Relaxed structures from a DFT study of an O vacancy near the interface of SiO2 on Si0.5Ge0.5(001) strained to Si

They can include metastable forms and reference structures, such as a clean host or a free molecule. Learned potentials proposed many of the starting structures, and made any amorphous part.

A periodic cell (Ge44H6O68Si89), relaxed in r2SCAN:
207
Lattice="10.8886 0 0 0 10.8886 0 0.5626 0.159 30.5215" pbc="T T T"
O 2.997 7.951 0.219
O 8.381 2.614 0.252
Si 1.719 6.983 0.644
Si 4.329 4.109 0.663
Si 3.973 9.208 0.662
Si 1.401 1.276 0.797
Si 7.282 1.495 0.763
Si 9.43 3.764 0.787
Si 7.55 7.34 0.777
Si 9.236 9.066 0.85
Ge 5.699 2.744 2.028
Si 2.812 5.35 1.959
Si 8.312 5.453 1.996
Ge 5.677 8.197 1.989
Si 2.799 10.76 2.013
Ge 0.187 8.131 2.063
Si 8.302 10.799 2.134
Ge 0.13 2.689 2.154
Ge 4.205 1.325 3.349
Ge 4.236 6.743 3.345
Ge 9.656 1.253 3.543
Si 1.55 4.057 3.465
Si 7.003 4.116 3.459
Ge 9.71 6.711 3.475
Si 1.502 9.486 3.5
Si 6.916 9.531 3.521
Si 2.902 2.705 4.812
Si 8.333 2.744 4.845
Si 2.909 8.136 4.797
Si 8.324 8.151 4.823
Ge 0.175 5.351 4.912
Ge 5.572 5.394 4.853
Ge 0.155 10.793 4.941
Ge 5.536 10.866 4.883
Ge 6.976 1.37 6.246
Ge 6.983 6.789 6.245
Ge 1.558 1.347 6.255
Si 4.205 4.045 6.252
Si 9.659 4.024 6.289
Ge 1.583 6.783 6.251
Si 4.176 9.483 6.254
Si 9.624 9.461 6.287
Si 8.308 5.381 7.643
Ge 0.164 2.707 7.689
Ge 5.603 2.747 7.67
Si 2.881 5.381 7.665
Ge 0.165 8.152 7.66
Ge 5.592 8.181 7.657
Si 2.852 10.824 7.654
Si 8.295 10.841 7.651
Ge 4.192 1.338 9.028
Ge 9.658 6.748 9.043
Ge 9.636 1.319 9.083
Si 1.55 4.053 9.072
Si 6.99 4.074 9.079
Ge 4.21 6.781 9.076
Si 1.52 9.507 9.07
Si 6.957 9.527 9.067
Si 8.309 8.152 10.405
Si 2.896 2.724 10.458
Si 8.313 2.735 10.486
Ge 5.61 5.399 10.489
Ge 11.041 5.366 10.466
Si 2.863 8.185 10.467
Ge 11.031 10.823 10.494
Ge 5.56 10.873 10.459
Si 9.599 9.465 11.828
Ge 1.567 1.343 11.866
Ge 6.915 1.391 11.884
Si 4.223 4.057 11.878
Si 9.668 4.053 11.894
Ge 1.543 6.764 11.859
Ge 7.012 6.803 11.878
Si 4.175 9.556 11.867
Ge 10.96 8.104 13.217
Ge 5.593 8.235 13.208
Si 8.222 10.795 13.177
Ge 11.077 2.719 13.273
Si 2.913 5.399 13.265
Si 8.347 5.406 13.294
Si 2.871 10.876 13.332
Ge 5.564 2.786 13.382
Ge 9.605 1.24 14.501
Ge 4.271 6.84 14.627
Si 1.458 9.434 14.558
Si 1.594 4.068 14.666
Si 7.02 4.144 14.748
Si 6.917 9.537 14.675
Ge 4.172 1.392 14.829
Ge 9.642 6.774 14.767
Si 10.937 10.718 15.859
Si 8.379 2.655 15.961
Si 2.804 8.159 15.963
Ge 11.131 5.386 16.096
Ge 5.818 5.708 16.125
Si 8.268 8.237 16.081
Si 3.023 2.987 16.233
Ge 5.621 10.889 16.178
O 1.081 0.894 16.557
Si 10.079 3.611 17.243
Si 3.968 9.61 17.341
Si 7.322 1.168 17.42
Si 4.238 4.596 17.365
Si 1.836 6.577 17.397
Si 9.443 9.754 17.369
Si 0.795 2 17.709
O 2.294 2.643 17.72
Ge 6.936 7.2 17.768
O 3.071 5.628 17.912
O 8.412 10.925 17.913
H 3.046 10.564 18.02
O 5.029 3.972 18.643
H 9.648 3.995 18.599
O 6.835 2.023 18.721
O 1.121 7.21 18.714
O 10.008 8.965 18.692
Si 5.324 8.575 18.875
O 11.174 1.195 19.016
Si 6.352 3.42 19.383
O 7.565 4.504 19.408
Si 10.647 7.671 19.443
O 9.602 6.42 19.454
Si 8.015 6.06 19.64
O 5.915 9.874 19.71
O 4.727 7.549 20.013
Si 10.917 1.235 20.611
O 5.908 3.128 20.89
O 11.05 8.135 20.935
O 9.336 1.181 21.013
O 0.689 2.603 21.125
O 7.723 6.403 21.211
Si 5.631 10.43 21.215
O 0.717 10.778 21.208
O 4.675 0.835 21.292
O 3.286 3.022 21.396
Si 4.52 7.702 21.619
Si 4.729 2.398 21.714
O 7.051 10.852 21.829
O 1.584 4.958 21.873
Si 10.961 9.45 21.876
Si 1.816 3.344 22.005
O 3.002 7.276 21.963
O 4.874 9.237 22.02
Si 8.595 0.248 22.131
O 9.387 9.723 22.159
O 5.49 6.727 22.45
Si 7 6.206 22.657
Si 2.308 6.072 22.793
O 6.976 4.655 23.125
O 5.16 2.64 23.256
O 0.858 9.184 23.252
O 1.64 2.762 23.499
O 8.688 0.95 23.57
O 3.457 5.271 23.604
O 7.677 7.108 23.82
O 1.297 6.677 23.886
Si 6.181 3.602 24.077
H 2.059 3.193 24.251
Si 0.68 8.071 24.406
O 10.021 7.822 24.68
O 7.189 2.659 24.89
Si 8.031 1.283 25.005
Si 3.89 5.15 25.148
Si 8.556 7.411 25.145
O 5.338 4.45 25.17
O 7.017 10.967 25.44
O 1.401 8.565 25.745
O 2.752 4.201 25.806
O 3.982 6.606 25.83
Si 10.088 2.988 26.049
O 9.236 1.545 26.061
O 8.592 6.095 26.074
O 8.011 8.632 26.057
H 2.906 10.569 26.135
O 5.459 8.802 26.184
Si 6.825 9.668 26.388
O 0.726 2.672 26.654
Si 2.211 9.467 26.804
Si 4.542 7.67 26.913
Si 1.972 3.585 27.09
O 9.378 3.875 27.27
Si 8.923 5.399 27.488
O 3.282 8.474 27.546
O 3.037 2.653 27.875
O 1.166 10.083 27.885
O 6.84 10.212 27.918
O 5.269 4.124 27.985
O 1.549 4.854 28
O 5.359 6.821 28.035
O 10.139 6.199 28.26
O 5.271 1.45 28.384
O 7.574 5.414 28.387
Si 4.468 2.837 28.579
Si 5.985 5.444 28.628
Si 6.108 0.222 29.036
Si 0.544 5.574 29.03
Si 0.896 10.228 29.46
O 1.425 6.683 29.833
H 7.784 7.302 29.87
O 10.285 9.749 29.869
O 5.09 10.143 29.856
O 1.148 0.869 30.011
O 7.228 0.865 30.001
O 10.866 4.468 30.059
O 4.204 3.164 30.157
O 5.701 5.352 30.234
H 1.866 9.419 30.181

A periodic cell (Ge44H6O68Si89), relaxed in r2SCAN:
207
Lattice="10.8886 0 0 0 10.8886 0 0.5626 0.159 30.5215" pbc="T T T"
H 2.029 2.545 0.028
O 2.881 8.176 0.098
O 8.392 2.687 0.228
Si 1.711 7.097 0.549
Si 4.45 4.131 0.625
Si 9.197 9.256 0.642
Si 3.923 9.367 0.584
Si 1.31 1.456 0.687
Si 7.539 7.463 0.666
Si 7.293 1.567 0.755
Si 9.438 3.817 0.843
Si 2.813 5.395 1.827
Si 2.754 0.046 1.923
Si 8.303 5.576 1.927
Ge 0.154 8.287 1.892
Ge 5.633 8.282 1.89
Ge 5.75 2.82 2.07
Si 8.294 10.861 2.114
Ge 0.05 2.681 2.239
Ge 4.193 1.412 3.318
Ge 4.221 6.789 3.255
Si 1.534 4.128 3.387
Ge 9.712 6.853 3.371
Si 1.491 9.595 3.388
Si 7.046 4.22 3.452
Si 6.881 9.584 3.457
Ge 9.597 1.289 3.595
Si 2.887 8.21 4.695
Ge 5.521 0.042 4.837
Si 2.888 2.797 4.769
Ge 0.168 5.458 4.819
Ge 5.561 5.472 4.808
Si 8.309 8.227 4.77
Si 8.316 2.815 4.861
Ge 0.154 10.828 4.921
Ge 1.556 1.411 6.211
Ge 6.946 1.433 6.23
Si 4.199 4.115 6.216
Si 9.677 4.114 6.244
Ge 1.575 6.863 6.186
Ge 6.982 6.855 6.205
Si 4.159 9.536 6.193
Si 9.613 9.511 6.261
Si 8.305 5.44 7.61
Si 2.87 5.456 7.617
Ge 0.154 8.199 7.631
Ge 5.582 8.243 7.616
Si 2.846 10.878 7.612
Si 8.285 10.9 7.622
Ge 0.167 2.777 7.65
Ge 5.578 2.804 7.65
Ge 4.183 1.38 9.009
Ge 9.636 1.378 9.048
Si 1.556 4.112 9.041
Si 6.989 4.121 9.049
Ge 4.209 6.834 9.043
Ge 9.657 6.792 9.025
Si 1.516 9.556 9.037
Si 6.955 9.577 9.04
Si 2.89 2.77 10.439
Ge 11.039 5.405 10.448
Si 2.859 8.231 10.442
Si 8.306 8.197 10.387
Ge 5.558 10.914 10.443
Si 8.308 2.778 10.464
Ge 5.606 5.442 10.463
Ge 11.026 10.87 10.466
Ge 1.565 1.38 11.848
Ge 1.548 6.801 11.843
Si 9.604 9.503 11.814
Ge 6.921 1.422 11.874
Si 4.229 4.091 11.864
Si 9.669 4.085 11.878
Ge 7.013 6.837 11.86
Si 4.176 9.589 11.852
Ge 10.967 8.137 13.212
Ge 5.591 8.261 13.199
Si 8.226 10.821 13.177
Ge 11.074 2.744 13.263
Si 2.917 5.431 13.255
Si 8.346 5.433 13.281
Si 2.869 10.906 13.318
Ge 5.565 2.81 13.375
Ge 9.615 1.26 14.507
Ge 4.28 6.863 14.63
Si 1.472 9.459 14.562
Si 1.602 4.087 14.653
Si 7.029 4.161 14.742
Si 6.921 9.549 14.676
Ge 4.177 1.403 14.829
Ge 9.649 6.791 14.759
Si 10.94 10.727 15.869
Si 8.38 2.668 15.968
Si 2.819 8.183 15.978
Ge 11.136 5.393 16.09
Ge 5.823 5.714 16.13
Si 8.266 8.236 16.088
Si 3.024 3 16.227
Ge 5.622 10.89 16.186
O 1.081 0.884 16.599
Si 10.086 3.615 17.248
Si 7.323 1.17 17.423
Si 4.242 4.6 17.369
Si 1.842 6.585 17.39
Si 3.998 9.602 17.391
Si 9.443 9.751 17.373
Si 0.805 2.005 17.738
O 2.298 2.662 17.718
Ge 6.956 7.177 17.794
O 3.079 5.64 17.911
O 8.422 10.934 17.917
H 3.079 10.557 18.072
H 9.655 4.015 18.599
O 6.813 2.003 18.731
O 5.021 3.973 18.657
O 1.123 7.21 18.71
O 10.004 8.957 18.7
Si 5.364 8.549 18.929
O 11.222 1.216 19.071
Si 6.33 3.395 19.403
O 7.556 4.465 19.433
Si 10.651 7.663 19.445
O 9.614 6.405 19.47
Si 8.035 6.012 19.673
O 5.982 9.831 19.778
O 4.791 7.515 20.08
Si 10.954 1.23 20.663
O 5.872 3.088 20.907
O 11.068 8.122 20.938
O 9.368 1.183 21.051
O 0.718 2.592 21.203
O 4.681 0.76 21.329
O 7.793 6.288 21.271
Si 5.688 10.389 21.278
O 0.726 10.759 21.267
O 3.302 2.949 21.577
Si 4.619 7.64 21.693
Si 4.76 2.315 21.782
Si 10.953 9.416 21.899
O 7.075 10.908 21.903
O 1.637 4.951 21.954
Si 1.822 3.33 22.114
O 3.096 7.245 22.062
O 5.004 9.166 22.107
O 9.372 9.692 22.144
Si 8.636 0.245 22.167
O 5.573 6.623 22.505
Si 7.07 6.056 22.712
Si 2.378 6.05 22.884
O 7.053 4.494 23.171
O 5.277 2.482 23.311
O 0.788 9.125 23.303
O 8.818 0.92 23.621
O 1.543 2.802 23.613
O 3.508 5.209 23.682
O 7.764 6.898 23.909
O 1.385 6.674 23.987
Si 6.273 3.45 24.149
H 2.018 3.187 24.358
Si 0.689 8.04 24.492
O 10.056 7.692 24.83
O 7.271 2.505 25.008
Si 8.15 1.141 25.07
O 5.402 4.331 25.197
Si 3.963 5.058 25.215
Si 8.626 7.128 25.26
O 7.241 10.721 25.437
O 1.386 8.637 25.802
O 2.815 4.094 25.861
O 4.042 6.511 25.912
O 8.783 5.702 26.041
O 9.348 1.311 26.155
O 7.969 8.261 26.229
O 5.458 8.794 26.216
H 2.922 10.598 26.285
Si 6.919 9.482 26.442
O 0.827 2.558 26.776
Si 4.551 7.652 26.949
Si 2.186 9.496 26.913
Si 2.097 3.478 27.176
Si 10.231 2.058 27.301
Si 9.026 5.073 27.522
O 9.436 3.49 27.581
O 3.267 8.438 27.565
O 3.19 2.562 27.934
O 5.295 4.187 27.913
O 6.969 10.123 27.942
O 5.456 6.857 28.05
O 1.124 10.133 27.972
O 1.686 4.726 28.107
O 5.514 1.467 28.17
O 10.228 5.955 28.202
O 7.646 5.292 28.338
Si 4.675 2.807 28.515
Si 6.064 5.456 28.6
Si 11.015 0.204 28.856
Si 6.219 0.236 28.97
Si 0.64 5.498 29.06
O 9.989 10.073 29.645
O 1.443 6.726 29.745
H 7.774 7.353 29.768
O 5.101 10.27 29.779
O 1.001 0.884 30.035
O 7.288 0.919 29.97
O 4.632 3.058 30.113
O 10.992 4.454 30.162
O 5.798 5.396 30.205

A periodic cell (Ge44H6O68Si89, charge +2), relaxed in r2SCAN:
207
Lattice="10.8886 0 0 0 10.8886 0 0.5626 0.159 30.5215" pbc="T T T"
O 2.854 8.143 0.121
O 8.398 2.649 0.242
Si 1.671 7.07 0.534
Si 4.286 4.103 0.601
Si 7.562 7.467 0.602
Si 3.937 9.297 0.584
Si 9.229 9.301 0.633
Si 7.277 1.537 0.726
Si 9.446 3.801 0.792
Si 0.964 0.956 0.855
H 10.865 10.852 1.345
Si 2.793 5.425 1.878
Si 8.292 5.561 1.887
Ge 0.122 8.244 1.913
Ge 5.663 8.239 1.883
Si 2.809 10.868 1.942
Ge 5.679 2.791 1.989
Si 8.282 10.86 2.138
Ge 0.127 2.729 2.163
Ge 4.198 1.387 3.307
Ge 4.235 6.793 3.26
Si 1.542 4.13 3.399
Si 6.999 4.193 3.365
Ge 9.688 6.811 3.364
Si 1.503 9.539 3.38
Ge 9.631 1.336 3.534
Si 6.878 9.563 3.454
Si 2.892 8.185 4.736
Si 2.884 2.768 4.777
Si 8.293 2.819 4.828
Ge 0.151 5.436 4.83
Ge 5.565 5.448 4.8
Si 8.304 8.204 4.779
Ge 5.517 10.911 4.84
Ge 0.148 10.819 4.886
Ge 1.542 1.381 6.197
Ge 6.95 1.414 6.203
Si 4.201 4.097 6.198
Si 9.651 4.101 6.228
Ge 1.566 6.83 6.189
Ge 6.974 6.83 6.197
Si 4.159 9.529 6.199
Si 9.616 9.506 6.236
Ge 0.148 2.755 7.647
Si 2.871 5.431 7.634
Si 8.301 5.429 7.629
Ge 0.152 8.188 7.634
Ge 5.574 8.221 7.628
Si 2.842 10.867 7.632
Si 8.286 10.888 7.626
Ge 5.581 2.787 7.652
Ge 4.181 1.376 9.006
Ge 9.63 1.365 9.048
Si 1.545 4.087 9.031
Si 6.982 4.106 9.047
Ge 4.202 6.818 9.046
Ge 9.653 6.789 9.023
Si 1.512 9.539 9.037
Si 6.951 9.562 9.03
Si 8.298 8.186 10.405
Si 2.882 2.757 10.459
Si 8.3 2.764 10.485
Ge 5.603 5.431 10.483
Ge 11.04 5.397 10.459
Si 2.851 8.215 10.467
Ge 5.556 10.904 10.454
Ge 11.023 10.858 10.481
Si 9.6 9.493 11.82
Ge 1.561 1.364 11.855
Ge 6.911 1.412 11.882
Si 4.223 4.082 11.87
Si 9.666 4.078 11.88
Ge 1.544 6.783 11.855
Ge 7.008 6.825 11.871
Si 4.173 9.58 11.855
Ge 10.959 8.123 13.232
Ge 5.583 8.25 13.226
Si 8.221 10.811 13.192
Ge 11.068 2.733 13.287
Si 2.916 5.419 13.284
Si 8.345 5.425 13.306
Si 2.868 10.897 13.342
Ge 5.559 2.802 13.398
Ge 9.601 1.255 14.515
Si 1.469 9.447 14.569
Si 1.596 4.075 14.671
Ge 4.271 6.854 14.651
Si 6.92 9.543 14.689
Ge 4.171 1.398 14.841
Si 7.022 4.157 14.761
Ge 9.646 6.782 14.78
Si 10.936 10.723 15.88
Si 8.38 2.663 15.991
Si 2.81 8.175 16
Ge 11.135 5.383 16.119
Si 8.264 8.234 16.111
Ge 5.822 5.715 16.157
Ge 5.62 10.887 16.202
Si 3.022 2.993 16.259
O 1.075 0.907 16.565
Si 10.083 3.609 17.276
Si 7.32 1.166 17.446
Si 4.242 4.596 17.4
Si 1.837 6.582 17.424
Si 3.988 9.605 17.395
Si 9.447 9.75 17.398
O 2.294 2.644 17.736
Si 0.799 1.986 17.75
Ge 6.959 7.177 17.815
O 3.076 5.635 17.927
O 8.417 10.927 17.922
H 3.065 10.568 18.059
H 9.653 4.01 18.625
O 6.811 2.004 18.741
O 5.027 3.968 18.672
O 1.118 7.208 18.734
O 10.005 8.95 18.71
Si 5.359 8.562 18.936
O 11.198 1.155 19.044
Si 6.337 3.395 19.426
O 7.562 4.466 19.427
O 9.609 6.405 19.48
Si 10.647 7.663 19.477
Si 8.036 6.007 19.699
O 5.966 9.855 19.759
O 4.784 7.523 20.068
Si 10.945 1.225 20.648
O 5.887 3.091 20.926
O 9.361 1.198 21.038
O 11.054 8.13 20.962
O 0.726 2.606 21.109
O 4.66 0.781 21.309
O 7.776 6.289 21.283
Si 5.67 10.413 21.267
O 0.718 10.766 21.276
O 3.299 2.985 21.519
Si 4.597 7.66 21.684
Si 4.739 2.333 21.775
O 1.621 4.972 21.888
Si 10.935 9.432 21.919
O 7.059 10.933 21.878
Si 1.81 3.351 22.044
O 3.067 7.274 22.025
O 4.985 9.187 22.085
O 9.352 9.713 22.143
Si 8.619 0.268 22.157
O 5.55 6.648 22.494
Si 7.038 6.069 22.723
Si 2.354 6.065 22.832
O 7.01 4.511 23.181
O 5.224 2.501 23.312
O 0.755 9.139 23.328
O 1.514 2.809 23.532
O 8.783 0.953 23.607
O 3.5 5.234 23.622
O 1.355 6.666 23.941
O 7.726 6.919 23.916
Si 6.223 3.466 24.152
H 1.977 3.193 24.285
Si 0.664 8.018 24.485
O 10.037 7.658 24.835
Si 8.09 1.149 25.047
O 7.215 2.515 25.009
O 5.352 4.346 25.203
Si 3.917 5.081 25.164
Si 8.592 7.14 25.264
O 7.178 10.723 25.385
O 2.742 4.13 25.773
O 1.37 8.582 25.806
O 3.989 6.523 25.885
O 8.706 5.717 26.062
O 9.266 1.302 26.161
O 7.959 8.294 26.227
O 5.438 8.768 26.209
H 2.925 10.559 26.194
Si 6.881 9.494 26.405
O 0.734 2.612 26.641
Si 4.517 7.638 26.936
Si 2.185 9.485 26.863
Si 2.013 3.502 27.067
Si 10.183 2.088 27.241
Si 8.952 5.076 27.53
O 9.383 3.498 27.585
O 3.253 8.446 27.568
O 3.077 2.545 27.809
O 1.133 10.163 27.911
O 6.917 10.174 27.894
O 5.206 4.126 27.964
O 1.616 4.745 28.02
O 5.39 6.813 28.049
O 10.144 5.966 28.231
O 5.37 1.469 28.333
O 7.569 5.253 28.361
Si 4.476 2.796 28.549
Si 5.983 5.408 28.598
Si 11.109 0.317 28.776
Si 6.175 0.222 28.975
Si 0.597 5.492 29.009
O 1.42 6.692 29.737
H 7.725 7.33 29.73
O 10.157 10.241 29.737
O 1.261 1.148 29.758
O 5.127 10.183 29.797
O 7.291 0.872 29.958
O 4.184 3.121 30.131
O 10.987 4.425 30.113
O 5.702 5.33 30.21

A periodic cell (Ge44H6O68Si89, charge +1, net moment 1 μB), relaxed in r2SCAN:
207
Lattice="10.8886 0 0 0 10.8886 0 0.5626 0.159 30.5215" pbc="T T T"
O 8.374 2.6 0.233
O 2.98 7.933 0.207
Si 1.697 6.971 0.636
Si 3.98 9.17 0.643
Si 7.262 1.487 0.739
Si 4.279 4.083 0.672
Si 7.546 7.326 0.745
Si 9.416 3.758 0.758
Si 9.227 9.054 0.814
Si 1.286 1.146 0.938
Ge 5.691 2.739 2.013
Si 2.797 5.354 1.967
Si 8.314 5.451 1.972
Ge 0.175 8.133 2.048
Ge 5.683 8.178 1.977
Si 2.855 10.733 2.04
Si 8.291 10.787 2.098
Ge 0.128 2.739 2.162
Ge 4.239 6.737 3.34
Ge 4.226 1.335 3.371
Si 7.003 4.114 3.437
Ge 9.659 1.225 3.52
Si 1.562 4.07 3.494
Ge 9.704 6.708 3.463
Si 1.486 9.478 3.501
Si 6.918 9.522 3.506
Si 2.905 2.701 4.829
Si 8.345 2.748 4.819
Ge 5.58 5.389 4.846
Si 2.919 8.137 4.79
Si 8.322 8.146 4.816
Ge 0.168 5.363 4.917
Ge 0.158 10.793 4.947
Ge 5.553 10.857 4.885
Ge 6.995 1.37 6.234
Ge 1.585 6.793 6.249
Ge 6.984 6.788 6.243
Ge 1.557 1.347 6.264
Si 4.216 4.047 6.253
Si 9.658 4.023 6.285
Si 4.18 9.485 6.254
Si 9.622 9.454 6.285
Si 8.309 5.38 7.641
Ge 0.162 2.711 7.692
Ge 5.619 2.746 7.664
Si 2.887 5.389 7.66
Ge 0.168 8.156 7.663
Ge 5.593 8.18 7.659
Si 2.857 10.823 7.656
Si 8.302 10.841 7.651
Ge 4.202 1.339 9.025
Ge 9.662 6.746 9.042
Ge 9.639 1.319 9.087
Si 1.553 4.061 9.069
Si 6.996 4.076 9.082
Ge 4.213 6.783 9.079
Si 1.524 9.509 9.075
Si 6.96 9.53 9.065
Si 8.313 8.154 10.403
Si 2.904 2.73 10.453
Si 8.316 2.736 10.489
Ge 5.613 5.401 10.491
Ge 11.045 5.369 10.468
Si 2.865 8.187 10.471
Ge 11.036 10.826 10.498
Ge 5.564 10.874 10.461
Si 9.603 9.466 11.829
Ge 1.573 1.349 11.864
Ge 6.917 1.394 11.887
Si 4.226 4.06 11.88
Si 9.672 4.055 11.897
Ge 1.545 6.766 11.863
Ge 7.017 6.807 11.879
Si 4.178 9.558 11.869
Ge 10.964 8.107 13.221
Ge 5.596 8.237 13.212
Si 8.224 10.796 13.177
Ge 11.083 2.723 13.275
Si 2.917 5.402 13.268
Si 8.35 5.41 13.296
Si 2.875 10.881 13.332
Ge 5.567 2.789 13.385
Ge 9.606 1.243 14.5
Ge 4.274 6.843 14.632
Si 1.462 9.438 14.559
Si 1.598 4.072 14.671
Si 6.92 9.54 14.679
Ge 4.175 1.397 14.833
Si 7.023 4.149 14.751
Ge 9.645 6.777 14.772
Si 10.938 10.722 15.859
Si 8.383 2.66 15.963
Si 2.81 8.166 15.969
Ge 11.134 5.389 16.101
Ge 5.819 5.71 16.132
Si 8.271 8.241 16.085
Si 3.026 2.989 16.24
Ge 5.625 10.894 16.18
O 1.082 0.904 16.547
Si 10.081 3.614 17.248
Si 3.972 9.62 17.348
Si 7.323 1.175 17.425
Si 4.238 4.599 17.375
Si 1.838 6.584 17.403
Si 9.445 9.761 17.373
Si 0.797 2 17.71
O 2.296 2.643 17.725
Ge 6.937 7.204 17.774
O 3.072 5.634 17.916
O 8.414 10.932 17.915
H 3.048 10.577 18.019
H 9.644 3.999 18.601
O 6.831 2.029 18.725
O 5.026 3.98 18.657
O 1.123 7.218 18.719
O 10.008 8.971 18.696
Si 5.329 8.587 18.884
O 11.175 1.179 19.009
Si 6.349 3.423 19.394
O 7.563 4.506 19.418
Si 10.647 7.677 19.446
O 9.605 6.424 19.458
Si 8.018 6.06 19.642
O 5.927 9.879 19.727
O 4.724 7.562 20.02
Si 10.929 1.239 20.604
O 5.905 3.129 20.903
O 11.045 8.145 20.941
O 9.35 1.196 21.021
O 0.706 2.615 21.091
O 7.73 6.403 21.217
Si 5.648 10.43 21.233
O 0.726 10.787 21.22
O 4.682 0.829 21.32
O 3.294 3.014 21.471
Si 4.529 7.704 21.626
Si 4.745 2.39 21.744
O 1.595 4.976 21.85
O 7.063 10.873 21.849
Si 10.964 9.458 21.881
Si 1.803 3.358 22.004
O 3.009 7.295 21.985
O 4.909 9.228 22.044
Si 8.609 0.268 22.14
O 9.395 9.742 22.181
O 5.484 6.701 22.445
Si 7 6.203 22.654
Si 2.312 6.078 22.788
O 7.002 4.656 23.148
O 5.209 2.621 23.284
O 0.852 9.179 23.263
O 1.531 2.815 23.5
O 8.707 0.984 23.58
O 3.452 5.26 23.602
O 7.659 7.119 23.82
O 1.3 6.668 23.893
Si 6.208 3.606 24.1
H 2.007 3.193 24.246
Si 0.669 8.059 24.405
O 10.013 7.792 24.689
O 7.229 2.685 24.939
Si 8.017 1.279 25.002
Si 3.887 5.138 25.14
Si 8.539 7.407 25.142
O 5.344 4.455 25.181
O 6.988 10.959 25.395
O 2.758 4.165 25.795
O 3.946 6.589 25.841
O 1.366 8.564 25.759
O 9.211 1.439 26.093
O 8.561 6.078 26.066
O 8.002 8.632 26.058
H 2.904 10.566 26.07
O 5.447 8.778 26.173
Si 6.803 9.665 26.357
O 0.667 2.727 26.586
Si 2.206 9.485 26.77
Si 4.514 7.663 26.907
Si 10.026 2.407 27.107
Si 1.94 3.598 27.064
O 9.271 3.84 27.23
Si 8.857 5.373 27.476
O 3.267 8.496 27.534
O 2.941 2.643 27.904
O 1.186 10.163 27.855
O 6.807 10.242 27.878
O 5.174 4.105 28.009
O 1.508 4.877 27.953
O 5.308 6.81 28.047
O 10.077 6.149 28.264
O 5.188 1.437 28.407
O 7.504 5.378 28.367
Si 4.377 2.818 28.607
Si 5.917 5.423 28.627
Si 6.072 0.221 29.016
Si 11.4 5.565 29.013
Si 0.902 10.201 29.431
O 1.384 6.667 29.833
H 7.768 7.282 29.842
O 10.289 9.73 29.828
O 5.087 10.115 29.843
O 7.202 0.881 29.965
O 10.867 4.412 30.015
O 1.149 0.824 30.083
H 1.879 9.372 30.11
O 4.101 3.13 30.196
O 5.648 5.319 30.235
